Relaxed point defects in MgSc8Se2S14H6 (C2)

Each is one defect in a periodic cell, named by the atoms that it adds and removes. Nearby atoms may have rearranged, and its site needn't be the most stable one. Unless it was free, the lattice is the bulk crystal's, which may come from another functional.

S in place of one Mg atom (H12MgS29Sc16Se4, charge -2), loosely relaxed in r2SCAN:
62
Lattice="0 10.6338 0 10.8723 0 -0.0357 -0.1164 0 -10.8996" pbc="T T T"
S 0.303 9.465 -10.419
S 4.301 1.466 -9.753
S 9.467 6.707 -9.808
Sc 9.397 4.116 -9.698
Sc 4.229 9.441 -9.662
Se 1.136 4.469 -9.626
S 3.848 6.921 -9.558
Sc 1.172 7.291 -9.629
Se 6.834 9.466 -9.564
S 6.758 4.118 -9.497
H 8.55 7.68 -9.517
Sc 6.919 1.519 -9.445
S 9.392 1.657 -9.341
S 1.787 9.865 -9.059
H 3.57 2.184 -8.873
H 7.166 7.57 -7.502
H 1.96 2.288 -7.134
S 9.189 4.133 -6.999
Sc 3.74 6.697 -7.019
S 1.29 6.976 -7.029
S 3.87 9.366 -6.982
Sc 9.297 1.488 -6.86
S 6.784 1.562 -6.932
Sc 6.53 4.055 -6.891
S 4.007 4.221 -6.743
S 6.445 6.72 -6.745
Sc 1.177 9.427 -6.606
S 9.569 9.644 -6.645
S 1.097 1.481 -6.491
H 4.803 9.908 -6.18
H 9.626 5.082 -6.143
H 0.71 4.793 -4.718
H 6.13 10.236 -4.6
S 4.149 6.717 -4.357
S 6.61 4.219 -4.34
S 9.633 1.379 -4.201
Sc 4.12 4.045 -4.184
Sc 6.817 6.669 -4.112
S 9.315 6.809 -4.139
Sc 9.583 9.333 -4.109
S 1.251 9.471 -4.096
S 3.948 1.55 -4.028
S 6.915 9.336 -3.978
Sc 1.433 1.338 -3.888
S 1.476 4.013 -3.935
H 3.502 7.592 -3.561
H 9.206 2.279 -3.273
H 1.459 7.609 -2.291
H 7.595 2.284 -1.704
S 3.97 4.14 -1.558
Sc 9.386 6.717 -1.601
S 9.338 9.25 -1.616
Sc 3.989 1.576 -1.517
S 6.803 6.803 -1.543
S 1.506 1.578 -1.418
Se 9.506 4.053 -1.448
Sc 1.327 4.063 -1.284
S 1.17 6.683 -1.344
Sc 6.873 9.388 -1.325
Se 4.2 9.54 -1.348
S 6.69 1.398 -1.225
Mg 5.381 5.438 -0.041

S in place of one Mg atom (H12MgS29Sc16Se4, charge +1, atomic moments summing to 0.7 μB), loosely relaxed in r2SCAN:
62
Lattice="0 10.6338 0 10.8723 0 -0.0357 -0.1164 0 -10.8996" pbc="T T T"
Mg 5.315 5.439 -10.9
S 4.034 1.366 -9.796
S 9.542 6.589 -9.729
Sc 4 9.388 -9.714
Se 1.173 3.98 -9.554
Sc 9.337 3.973 -9.645
S 1.094 9.205 -9.619
S 3.837 6.846 -9.46
Se 6.577 9.464 -9.49
S 6.733 4.103 -9.413
Sc 1.298 6.545 -9.403
Sc 6.657 1.543 -9.316
S 9.157 1.515 -9.34
H 3.228 2.217 -9.126
H 8.89 7.464 -8.964
H 1.515 2.303 -7.657
H 7.158 7.753 -7.381
S 3.659 9.416 -7.11
S 9.219 4.043 -6.999
Sc 3.865 6.747 -6.865
S 1.346 6.921 -6.948
S 1.017 1.41 -6.755
Sc 9.197 1.397 -6.842
S 6.704 1.61 -6.822
Sc 6.571 4.126 -6.784
Sc 1.048 9.411 -6.782
S 4.075 4.311 -6.652
S 6.522 6.813 -6.657
S 9.431 9.514 -6.687
H 4.369 10.413 -6.54
H 10.013 4.887 -6.323
H 0.921 4.984 -4.719
S 1.253 9.594 -4.317
H 6.281 10.426 -4.304
S 9.711 1.427 -4.237
Sc 1.554 1.462 -4.15
S 6.712 4.307 -4.243
S 4.216 6.8 -4.238
Sc 9.646 9.441 -4.223
S 4.056 1.596 -4.106
Sc 4.214 4.115 -4.116
S 1.559 4.089 -3.962
Sc 6.871 6.756 -4.029
S 9.378 6.97 -3.943
S 7.056 9.439 -3.798
H 8.966 2.3 -3.557
H 3.589 7.704 -3.457
H 7.512 2.229 -1.764
H 1.963 7.525 -1.778
S 1.561 1.557 -1.659
Sc 4.052 1.546 -1.606
S 4.015 4.106 -1.496
Sc 9.433 6.604 -1.488
Se 9.58 4.035 -1.393
S 6.894 6.862 -1.435
Se 4.146 9.467 -1.416
Sc 1.403 4.002 -1.31
S 9.641 9.255 -1.277
S 1.197 6.607 -1.159
Sc 6.738 9.402 -1.188
S 6.678 1.386 -1.12
S 0.032 10.288 -0.008

S in place of one Mg atom (H12MgS29Sc16Se4, charge -1, atomic moments summing to 0.6 μB), loosely relaxed in r2SCAN:
62
Lattice="0 10.6338 0 10.8723 0 -0.0357 -0.1164 0 -10.8996" pbc="T T T"
S 0.23 9.517 -10.432
S 9.468 6.721 -9.799
S 4.285 1.429 -9.728
Sc 9.397 4.116 -9.704
Se 1.143 4.484 -9.614
Sc 1.178 7.239 -9.565
Sc 4.291 9.421 -9.643
Se 6.855 9.445 -9.575
Sc 6.919 1.523 -9.456
S 6.761 4.107 -9.502
S 3.84 6.916 -9.545
H 8.538 7.674 -9.479
S 9.399 1.644 -9.366
S 1.726 9.855 -9.136
H 3.641 2.186 -8.808
H 7.131 7.567 -7.525
H 2.037 2.274 -7.073
S 9.197 4.122 -7.009
Sc 3.768 6.654 -7.004
S 1.305 6.976 -7.012
S 3.86 9.345 -6.994
S 6.803 1.543 -6.945
Sc 9.312 1.486 -6.874
Sc 6.538 4.036 -6.889
S 4.009 4.185 -6.752
S 6.449 6.698 -6.752
S 9.618 9.638 -6.667
S 1.134 1.441 -6.519
Sc 1.216 9.411 -6.529
H 9.641 5.07 -6.156
H 4.733 10.026 -6.229
H 0.697 4.785 -4.722
H 6.135 10.274 -4.594
S 4.145 6.703 -4.357
S 6.609 4.218 -4.343
S 9.636 1.383 -4.222
Sc 4.122 4.036 -4.188
Sc 6.81 6.667 -4.119
S 9.308 6.82 -4.143
Sc 9.561 9.341 -4.128
S 1.245 9.465 -4.064
S 3.937 1.541 -4.016
S 6.902 9.34 -3.999
Sc 1.425 1.352 -3.88
S 1.474 4.02 -3.936
H 3.445 7.572 -3.602
H 9.177 2.279 -3.308
H 1.476 7.663 -2.262
H 7.579 2.283 -1.725
S 3.961 4.144 -1.556
Sc 9.375 6.717 -1.615
S 9.339 9.266 -1.625
Sc 3.99 1.587 -1.508
S 6.802 6.813 -1.548
S 1.496 1.587 -1.406
Se 9.517 4.07 -1.449
Sc 1.334 4.084 -1.282
S 1.167 6.747 -1.313
Sc 6.861 9.393 -1.349
Se 4.191 9.547 -1.316
S 6.68 1.399 -1.23
Mg 5.385 5.439 -0.046

S in place of one Sc atom (H12Mg2S29Sc15Se4, charge +1), loosely relaxed in r2SCAN:
62
Lattice="0 10.6338 0 10.8723 0 -0.0357 -0.1164 0 -10.8996" pbc="T T T"
Mg 5.282 5.437 -10.891
S 9.562 6.692 -9.761
S 4.12 1.352 -9.692
Sc 9.402 4.058 -9.702
Sc 3.961 9.349 -9.714
S 9.339 1.488 -9.473
S 6.755 4.037 -9.462
Se 1.151 4.166 -9.515
Se 6.626 9.407 -9.529
Sc 6.773 1.419 -9.425
Sc 1.337 6.819 -9.369
S 1.36 9.396 -9.447
S 3.9 6.784 -9.337
H 8.727 7.622 -9.245
H 3.351 2.193 -8.979
H 1.415 2.444 -7.561
H 7.305 7.47 -7.359
S 9.266 4.002 -6.989
S 3.829 9.397 -7.037
Sc 9.328 1.308 -6.898
S 6.821 1.546 -6.912
Sc 6.693 4.028 -6.947
S 1.387 6.934 -6.868
Sc 1.153 9.444 -6.83
S 1.1 1.466 -6.679
Sc 3.843 6.819 -6.729
S 9.527 9.493 -6.688
S 6.524 6.652 -6.626
S 4.099 4.103 -6.52
H 4.716 10.244 -6.478
H 10.004 4.948 -6.375
H 6.21 10.222 -4.599
S 4.417 3.794 -4.468
S 6.447 4.079 -4.255
S 1.295 9.704 -4.292
S 9.617 1.363 -4.25
H 0.052 4.413 -4.166
S 4.08 1.776 -4.149
S 4.11 6.913 -4.141
Sc 9.678 9.319 -4.148
Sc 1.33 1.564 -4.025
Sc 6.724 6.801 -3.98
S 9.245 6.815 -4.048
H 3.948 8.242 -3.969
S 1.349 4.149 -3.94
S 7.007 9.374 -3.927
H 8.917 2.196 -3.453
H 1.995 7.388 -2.043
S 1.486 1.533 -1.479
H 7.603 2.368 -1.536
Sc 9.428 6.76 -1.547
S 9.456 9.356 -1.521
Sc 4.037 1.659 -1.393
S 3.939 4.104 -1.378
Se 9.533 4.096 -1.404
S 6.852 6.844 -1.437
Se 4.218 9.609 -1.428
Sc 1.386 4.119 -1.299
S 6.682 1.428 -1.198
S 1.207 6.726 -1.172
Sc 6.865 9.425 -1.244
Mg 0.038 0.09 -0.035

S in place of one Sc atom (H12Mg2S29Sc15Se4, charge +3), relaxed in r2SCAN:
62
Lattice="0 10.6338 0 10.8723 0 -0.0357 -0.1164 0 -10.8996" pbc="T T T"
Mg 5.222 5.516 -10.859
Se 6.21 9.47 -10.138
S 9.509 6.66 -9.76
S 4.083 1.458 -9.669
Sc 9.417 4.026 -9.694
Se 1.185 4.065 -9.554
S 9.241 1.447 -9.541
S 6.769 4.143 -9.517
Sc 6.701 1.636 -9.439
Sc 1.292 6.702 -9.356
S 3.822 6.942 -9.391
S 1.161 9.326 -9.408
Sc 3.593 9.49 -9.314
H 3.484 2.465 -8.991
H 8.857 7.474 -8.909
H 1.927 2.082 -7.403
Sc 9.353 1.386 -6.977
S 6.873 1.694 -6.952
S 9.319 4.037 -7.034
Sc 6.69 4.224 -6.92
S 1.308 6.771 -6.871
H 7.304 7.777 -6.92
Sc 3.851 6.663 -6.756
S 6.449 6.749 -6.761
S 3.744 9.333 -6.821
S 9.439 9.512 -6.783
S 1.135 1.297 -6.65
S 4.216 4.199 -6.663
H 10.278 4.938 -6.716
Sc 1.061 9.268 -6.747
H 4.36 10.267 -6.064
H 0.675 4.653 -4.683
H 6.781 0.297 -4.429
S 9.749 1.389 -4.319
Sc 9.53 9.436 -4.294
Sc 4.083 4.171 -4.155
S 3.948 6.775 -4.171
S 1.147 9.403 -4.225
S 6.868 9.595 -4.245
S 9.132 6.721 -4.084
Sc 1.555 1.255 -4.03
S 6.816 4.394 -4.037
H 2.626 6.903 -3.973
S 4.053 1.605 -3.949
S 1.507 3.908 -3.935
S 7.099 6.392 -3.798
H 9.075 2.234 -3.512
H 1.968 7.563 -1.892
H 7.494 2.585 -1.761
Sc 7.146 9.684 -1.789
S 6.936 6.89 -1.659
S 9.568 9.381 -1.617
S 1.566 1.453 -1.459
Sc 4.102 1.709 -1.471
S 3.976 4.196 -1.492
Sc 9.534 6.798 -1.477
Se 9.583 4.169 -1.43
Sc 1.36 4.042 -1.269
S 6.753 1.575 -1.244
S 1.236 6.679 -1.188
Se 4.593 9.563 -0.971
Mg 0.028 0.171 -0.033

S in place of one Sc atom (H12Mg2S29Sc15Se4, charge -1), loosely relaxed in r2SCAN:
62
Lattice="0 10.6338 0 10.8723 0 -0.0357 -0.1164 0 -10.8996" pbc="T T T"
Mg 10.71 0.132 -10.927
Mg 5.351 5.447 -10.849
S 4.103 1.326 -9.761
S 10.239 4.51 -9.737
Sc 3.85 9.333 -9.75
Se 6.471 9.566 -9.713
S 9.356 7.392 -9.617
S 9.28 1.371 -9.458
Sc 6.807 1.619 -9.478
Se 1.526 4.102 -9.518
S 3.767 6.808 -9.535
H 9.226 8.73 -9.513
S 1.301 9.396 -9.456
S 6.717 4.109 -9.401
Sc 0.997 6.78 -9.381
H 3.15 2.139 -9.249
H 7.511 7.226 -7.512
H 1.894 2.291 -7.226
S 3.808 9.318 -7.073
Sc 9.247 1.399 -6.988
S 6.748 1.488 -6.975
Sc 3.887 6.662 -6.996
Sc 6.657 4.009 -6.871
S 1.397 6.873 -6.897
S 9.304 4.027 -6.81
Sc 1.15 9.376 -6.799
S 4.096 4.207 -6.67
S 6.59 6.671 -6.695
S 9.544 9.524 -6.68
S 1.087 1.389 -6.636
H 4.703 10.232 -6.648
H 9.483 4.188 -5.475
H 6.219 9.989 -4.883
H 0.773 5.021 -4.513
S 9.597 1.346 -4.306
S 4.278 6.682 -4.335
Sc 4.202 4.038 -4.165
S 6.697 4.116 -4.221
Sc 9.614 9.323 -4.188
S 1.235 9.526 -4.232
Sc 6.956 6.588 -4.061
Sc 1.386 1.343 -4.027
S 3.874 1.551 -4.019
S 6.951 9.263 -4.019
S 1.503 4.05 -3.926
S 9.43 6.805 -3.868
H 8.804 2.115 -3.534
H 3.722 7.615 -3.525
H 6.925 2.277 -2.294
S 9.327 9.552 -1.582
Sc 3.952 1.439 -1.519
S 4.052 4.078 -1.5
S 6.84 6.856 -1.493
H 2.128 7.68 -1.464
Se 3.998 9.415 -1.51
S 1.384 1.609 -1.441
Sc 6.658 9.436 -1.377
S 6.58 1.429 -1.299
Sc 1.552 4.17 -1.327
Sc 9.39 7.069 -1.346
S 1.177 6.75 -1.183
Se 9.727 4.34 -0.991

S in place of one Sc atom (H12Mg2S29Sc15Se4, charge -3), loosely relaxed in r2SCAN:
62
Lattice="0 10.6338 0 10.8723 0 -0.0357 -0.1164 0 -10.8996" pbc="T T T"
Mg -0.105 0.117 -10.877
Mg 5.388 5.498 -10.883
S 4.147 1.466 -9.728
S 9.638 6.758 -9.701
Sc 4.007 9.456 -9.694
Sc 9.443 4.146 -9.626
Se 6.622 9.633 -9.638
S 9.375 1.573 -9.455
Se 1.242 4.171 -9.463
Sc 6.792 1.624 -9.399
S 6.838 4.163 -9.405
S 3.913 6.892 -9.445
S 1.38 9.455 -9.41
Sc 1.39 6.859 -9.349
H 3.29 2.354 -9.174
H 8.949 7.509 -8.824
H 6.537 7.147 -8.391
H 1.79 2.4 -7.347
S 6.584 6.872 -7.074
S 6.87 1.641 -6.951
S 3.846 9.4 -7.023
Sc 9.324 1.398 -6.874
S 9.274 4.082 -6.939
S 1.421 6.943 -6.896
Sc 3.991 6.707 -6.777
Sc 1.195 9.44 -6.759
S 4.094 4.223 -6.667
Sc 6.602 4.283 -6.661
S 9.573 9.579 -6.71
S 1.122 1.476 -6.628
H 10.154 4.907 -6.339
H 4.681 10.172 -6.304
S 6.516 5.508 -4.367
H 6.756 0.06 -4.265
H 2.36 6.975 -4.253
S 9.657 1.391 -4.238
S 6.662 3.481 -4.207
S 3.703 6.867 -4.195
S 1.241 9.639 -4.246
Sc 4.242 4.313 -4.106
H 0.588 5.034 -4.136
Sc 9.577 9.264 -4.13
Sc 1.422 1.438 -3.974
S 3.867 1.679 -3.987
S 9.744 6.872 -3.973
S 6.941 9.385 -4.02
S 1.524 4.085 -3.85
H 8.985 2.358 -3.581
H 7.144 2.341 -2.069
H 2.122 7.52 -1.77
Sc 9.434 6.851 -1.581
Sc 4.053 1.505 -1.532
S 9.456 9.431 -1.49
S 1.471 1.543 -1.382
S 4.058 4.118 -1.426
Sc 6.818 9.348 -1.403
Se 4.124 9.492 -1.398
Se 9.654 4.18 -1.331
S 6.957 6.903 -1.289
S 6.685 1.411 -1.202
Sc 1.453 4.107 -1.193
S 1.252 6.73 -1.104

S in place of one Sc atom (H12Mg2S29Sc15Se4, charge -2, atomic moments summing to 0.7 μB), relaxed in r2SCAN:
62
Lattice="0 10.6338 0 10.8723 0 -0.0357 -0.1164 0 -10.8996" pbc="T T T"
Mg -0.09 0.108 -10.895
Mg 5.36 5.487 -10.874
S 9.634 6.737 -9.756
S 4.174 1.439 -9.748
Sc 4.041 9.44 -9.691
Sc 9.45 4.119 -9.641
Se 6.682 9.504 -9.619
S 9.375 1.548 -9.452
S 6.817 4.097 -9.454
Se 1.23 4.169 -9.48
Sc 6.807 1.506 -9.409
Sc 1.398 6.861 -9.377
S 3.936 6.883 -9.422
S 1.404 9.445 -9.446
H 3.458 2.278 -8.975
H 8.943 7.579 -8.963
H 6.64 7.175 -8.158
H 1.601 2.45 -7.484
S 9.247 4.079 -6.975
S 3.837 9.422 -7.03
Sc 9.328 1.385 -6.858
S 6.838 1.645 -6.928
Sc 6.573 4.215 -6.863
S 6.578 6.838 -6.852
S 1.392 6.952 -6.931
Sc 3.951 6.751 -6.767
Sc 1.172 9.451 -6.811
S 1.108 1.489 -6.67
S 9.546 9.573 -6.724
S 4.11 4.272 -6.624
H 10.046 4.964 -6.344
H 4.648 10.188 -6.278
H 6.705 0.013 -4.255
H 2.242 6.953 -4.34
S 1.245 9.668 -4.299
S 9.653 1.393 -4.235
S 6.721 3.724 -4.248
S 3.582 6.89 -4.19
Sc 9.593 9.264 -4.151
H 0.572 5.053 -4.14
Sc 1.429 1.462 -4.016
S 3.887 1.733 -4.005
Sc 4.199 4.355 -4.048
S 9.771 6.858 -4.004
S 6.957 9.347 -4.017
S 1.502 4.092 -3.863
S 6.422 5.688 -3.898
H 9.01 2.376 -3.574
H 2.122 7.401 -1.923
H 7.455 2.329 -1.826
Sc 4.043 1.547 -1.56
Sc 9.502 6.822 -1.619
S 9.473 9.404 -1.503
S 1.472 1.527 -1.422
S 4.03 4.128 -1.41
Se 9.623 4.143 -1.353
S 6.953 6.843 -1.364
Sc 6.859 9.373 -1.412
Se 4.188 9.539 -1.393
S 6.691 1.413 -1.2
Sc 1.42 4.081 -1.209
S 1.277 6.706 -1.133

S in place of one H atom (H11Mg2S29Sc16Se4, charge +1), loosely relaxed in r2SCAN:
62
Lattice="0 10.6338 0 10.8723 0 -0.0357 -0.1164 0 -10.8996" pbc="T T T"
S 4.075 1.291 -9.767
S 9.588 6.679 -9.772
Sc 9.379 4.054 -9.671
Se 6.526 9.499 -9.611
S 9.287 1.492 -9.473
Se 1.182 4.089 -9.483
Sc 3.88 9.312 -9.535
S 1.322 9.356 -9.495
Sc 6.725 1.531 -9.417
S 6.764 4.079 -9.426
Sc 1.339 6.741 -9.379
S 3.91 6.784 -9.404
H 3.163 2.178 -9.3
H 8.869 7.582 -9.063
H 1.516 2.392 -7.565
H 7.274 7.63 -7.348
S 9.213 4.014 -7.014
Sc 9.264 1.354 -6.894
S 6.765 1.547 -6.922
S 1.412 6.929 -6.885
Sc 1.068 9.427 -6.91
S 3.77 9.361 -6.939
Sc 6.575 4.053 -6.787
Sc 3.907 6.71 -6.824
S 9.446 9.51 -6.756
S 1.066 1.443 -6.71
S 6.552 6.723 -6.658
S 4.074 4.27 -6.588
H 4.647 10.311 -6.553
H 10 4.861 -6.324
H 0.755 4.966 -4.522
H 6.098 10.21 -4.488
S 1.138 9.659 -4.386
S 9.636 1.409 -4.27
S 6.686 4.2 -4.232
Sc 9.55 9.373 -4.206
Sc 1.425 1.481 -4.076
Sc 4.199 4.049 -4.068
S 4.287 6.759 -4.086
S 9.431 6.867 -4.074
S 3.942 1.539 -4.019
Sc 6.951 6.65 -4.05
S 1.544 4.087 -3.872
S 6.94 9.325 -3.921
H 8.895 2.321 -3.594
S 3.373 8.445 -3.276
H 2.055 7.36 -2.026
H 7.36 2.298 -1.899
Sc 9.535 6.75 -1.569
S 9.544 9.358 -1.553
S 1.48 1.473 -1.489
Sc 4.032 1.531 -1.545
S 6.96 6.817 -1.47
S 4.008 4.047 -1.435
Se 9.584 4.1 -1.388
Se 4.335 9.352 -1.378
Sc 7.041 9.371 -1.291
S 6.672 1.368 -1.201
Sc 1.362 4.049 -1.207
S 1.263 6.635 -1.153
Mg 0.002 0.143 -0.013
Mg 5.486 5.433 -0.017

S in place of one H atom (H11Mg2S29Sc16Se4, charge +3), loosely relaxed in r2SCAN:
62
Lattice="0 10.6338 0 10.8723 0 -0.0357 -0.1164 0 -10.8996" pbc="T T T"
Se 6.185 9.588 -10.025
S 9.515 6.62 -9.763
S 4.001 1.467 -9.711
Sc 9.358 4.01 -9.626
S 9.183 1.418 -9.454
Sc 6.633 1.679 -9.466
Se 1.143 4.009 -9.462
S 3.824 6.923 -9.485
S 1.115 9.309 -9.496
S 6.723 4.163 -9.425
Sc 1.27 6.647 -9.392
Sc 3.552 9.47 -9.445
H 3.234 2.472 -9.217
H 8.846 7.435 -8.931
H 1.854 2.174 -7.366
H 7.333 7.591 -7.303
S 6.738 1.507 -6.961
S 9.174 3.963 -6.969
Sc 1.128 9.335 -6.95
Sc 9.238 1.35 -6.887
Sc 3.867 6.707 -6.937
S 1.377 6.868 -6.906
S 3.788 9.411 -6.948
Sc 6.531 4.049 -6.762
S 1.065 1.342 -6.653
S 6.517 6.713 -6.688
S 4.032 4.273 -6.644
S 9.557 9.487 -6.643
H 4.513 10.468 -6.507
H 10.029 4.785 -6.33
H 6.619 10.389 -4.862
H 0.532 4.784 -4.466
S 4.059 6.904 -4.284
S 1.47 9.369 -4.324
S 9.763 1.181 -4.243
S 6.569 4.258 -4.218
Sc 9.669 9.15 -4.167
Sc 4.083 4.14 -4.118
Sc 6.89 6.672 -4.09
S 9.398 6.703 -4.071
S 7.028 9.347 -4.098
Sc 1.551 1.437 -4.041
S 4.003 1.599 -3.987
S 1.452 4.008 -3.86
H 9.292 1.984 -3.27
S 3.054 8.455 -3.306
H 1.951 7.302 -1.965
H 7.487 2.553 -1.787
Sc 9.449 6.634 -1.557
S 9.707 9.28 -1.569
Sc 7.284 9.554 -1.603
S 1.578 1.397 -1.482
Sc 4.132 1.706 -1.491
S 3.96 4.19 -1.465
S 6.918 6.98 -1.543
Se 9.539 4.001 -1.363
S 6.763 1.522 -1.274
Sc 1.328 3.982 -1.192
S 1.16 6.544 -1.126
Se 4.676 9.574 -1.006
Mg 10.849 0.243 -0.058
Mg 5.459 5.558 -0.044

S in place of one H atom (H11Mg2S29Sc16Se4, charge -1), loosely relaxed in r2SCAN:
62
Lattice="0 10.6338 0 10.8723 0 -0.0357 -0.1164 0 -10.8996" pbc="T T T"
Mg 5.292 5.498 -10.884
S 4.111 1.376 -9.658
Sc 9.37 4.092 -9.699
S 9.58 6.716 -9.739
Sc 4.016 9.365 -9.577
S 9.321 1.525 -9.47
Se 1.164 4.128 -9.484
S 6.751 4.087 -9.46
Sc 1.381 6.792 -9.519
S 1.356 9.404 -9.494
Sc 6.748 1.488 -9.395
Se 6.682 9.448 -9.444
S 3.928 6.836 -9.257
H 8.741 7.583 -9.13
H 3.552 2.268 -8.801
H 1.499 2.399 -7.549
H 6.981 7.669 -7.431
S 9.207 4.081 -7.037
S 1.233 6.881 -6.969
Sc 1.021 9.371 -6.952
S 3.714 9.38 -6.96
Sc 9.286 1.414 -6.887
S 6.797 1.626 -6.905
Sc 6.53 4.136 -6.845
S 1.077 1.439 -6.688
S 9.403 9.579 -6.704
S 4.024 4.215 -6.632
S 6.428 6.782 -6.575
H 10.056 4.984 -6.506
Sc 3.712 6.721 -6.473
H 4.22 10.308 -6.123
H 0.878 4.885 -4.721
H 6.076 10.132 -4.498
S 1.113 9.679 -4.382
S 9.641 1.444 -4.252
S 6.742 4.175 -4.29
Sc 9.511 9.4 -4.152
Sc 4.256 3.936 -4.123
S 3.015 8.023 -4.097
S 3.94 1.448 -3.969
Sc 1.441 1.49 -4.028
Sc 7.01 6.635 -3.983
S 9.479 6.907 -4.031
S 1.59 4.097 -3.895
S 4.456 6.469 -3.913
S 6.907 9.301 -3.841
H 8.968 2.347 -3.508
H 2.128 7.427 -3.241
H 7.516 2.312 -1.612
S 1.425 1.572 -1.475
Sc 9.651 6.808 -1.494
S 9.457 9.422 -1.511
Sc 3.981 1.516 -1.443
S 4.009 4.043 -1.434
Se 9.562 4.127 -1.416
S 7.003 6.816 -1.396
Se 4.233 9.512 -1.253
S 6.648 1.376 -1.166
Sc 1.36 4.223 -1.198
S 1.301 6.723 -1.196
Sc 6.88 9.359 -1.165
Mg 0.022 0.143 -0.023

S in place of one H atom (H11Mg2S29Sc16Se4, charge -3), loosely relaxed in r2SCAN:
62
Lattice="0 10.6338 0 10.8723 0 -0.0357 -0.1164 0 -10.8996" pbc="T T T"
Mg 10.686 0.101 -10.885
S 9.757 6.548 -9.93
Sc 9.504 4.1 -9.736
Sc 3.71 9.497 -9.658
S 3.965 1.507 -9.648
S 8.191 8.296 -9.578
S 9.243 1.506 -9.454
Se 1.325 3.986 -9.501
S 3.924 6.891 -9.457
Sc 6.628 1.796 -9.356
H 2.95 2.458 -9.426
S 6.838 4.295 -9.42
Sc 1.329 6.673 -9.442
S 1.183 9.339 -9.388
Se 6.231 9.894 -9.302
H 7.472 7.529 -8.727
H 1.853 2.192 -7.387
S 9.297 4.101 -7.046
S 3.687 9.342 -6.957
Sc 9.29 1.451 -6.884
Sc 3.994 6.694 -6.87
S 1.417 6.827 -6.902
S 6.827 1.748 -6.849
Sc 1.072 9.309 -6.762
Sc 6.606 4.288 -6.741
S 6.537 6.817 -6.662
S 1.095 1.366 -6.629
S 4.089 4.22 -6.615
S 9.468 9.624 -6.578
H 10.212 4.935 -6.512
H 4.463 10.278 -6.378
H 0.771 4.798 -4.57
H 6.156 10.21 -4.329
S 9.692 1.413 -4.227
S 6.713 4.208 -4.196
S 4.214 6.695 -4.206
Sc 6.878 6.705 -4.164
S 1.247 9.47 -4.204
Sc 4.232 4.013 -4.078
S 9.41 6.859 -4.063
Sc 9.611 9.365 -4.069
Sc 1.478 1.299 -3.99
S 3.99 1.498 -3.966
S 1.574 3.957 -3.886
S 6.964 9.343 -3.688
H 3.662 7.605 -3.371
H 9.255 2.342 -3.324
H 2.13 7.34 -2.02
H 7.364 2.169 -1.878
Se 9.584 3.975 -1.498
Sc 9.518 6.641 -1.546
S 6.903 6.742 -1.52
S 9.475 9.326 -1.48
S 1.441 1.437 -1.417
Sc 4.032 1.428 -1.428
S 4.016 4.032 -1.45
Se 4.18 9.39 -1.344
Sc 1.38 4.043 -1.233
S 1.283 6.64 -1.228
S 6.656 1.328 -1.089
Sc 6.907 9.231 -0.936
Mg 5.43 5.468 -0.023

S in place of one H atom (H11Mg2S29Sc16Se4, charge +2, atomic moments summing to 0.7 μB), loosely relaxed in r2SCAN:
62
Lattice="0 10.6338 0 10.8723 0 -0.0357 -0.1164 0 -10.8996" pbc="T T T"
S 4.044 1.316 -9.782
S 9.546 6.652 -9.731
Se 6.444 9.518 -9.722
Sc 9.353 4.028 -9.642
Sc 3.808 9.339 -9.582
Se 1.152 4.062 -9.456
S 3.873 6.805 -9.464
S 1.279 9.339 -9.507
Sc 6.694 1.549 -9.421
S 9.252 1.462 -9.442
S 6.738 4.085 -9.419
H 3.126 2.204 -9.326
Sc 1.297 6.714 -9.337
H 8.8 7.533 -9.031
H 1.593 2.399 -7.509
H 7.293 7.656 -7.321
S 9.191 4 -6.986
S 3.815 9.39 -6.997
Sc 9.256 1.364 -6.868
S 6.749 1.532 -6.92
Sc 3.924 6.731 -6.913
S 1.44 6.948 -6.859
Sc 1.139 9.439 -6.941
Sc 6.556 4.051 -6.783
S 1.061 1.449 -6.704
S 6.561 6.733 -6.665
S 9.539 9.523 -6.663
H 4.698 10.356 -6.657
S 4.059 4.299 -6.61
H 9.991 4.849 -6.315
H 6.342 10.263 -4.671
H 0.66 4.927 -4.508
S 1.308 9.619 -4.377
S 9.692 1.347 -4.238
S 6.64 4.242 -4.228
Sc 1.471 1.513 -4.085
Sc 4.157 4.093 -4.096
Sc 6.999 6.672 -4.069
S 4.272 6.894 -4.145
Sc 9.647 9.316 -4.135
S 3.966 1.588 -4.034
S 9.477 6.82 -4.036
S 7.036 9.336 -3.98
S 1.512 4.112 -3.853
H 9.135 2.216 -3.366
S 3.198 8.341 -3.172
H 7.287 2.327 -1.986
H 1.969 7.269 -1.934
Sc 4.045 1.587 -1.55
S 1.492 1.448 -1.502
S 3.969 4.092 -1.463
Sc 9.48 6.699 -1.521
S 6.922 6.853 -1.502
S 9.574 9.321 -1.523
Se 4.359 9.387 -1.458
Se 9.538 4.049 -1.367
Sc 7.076 9.411 -1.373
S 6.674 1.393 -1.223
Sc 1.317 4.003 -1.182
S 1.181 6.567 -1.063
Mg 10.859 0.171 -0.037
Mg 5.477 5.434 -0.035
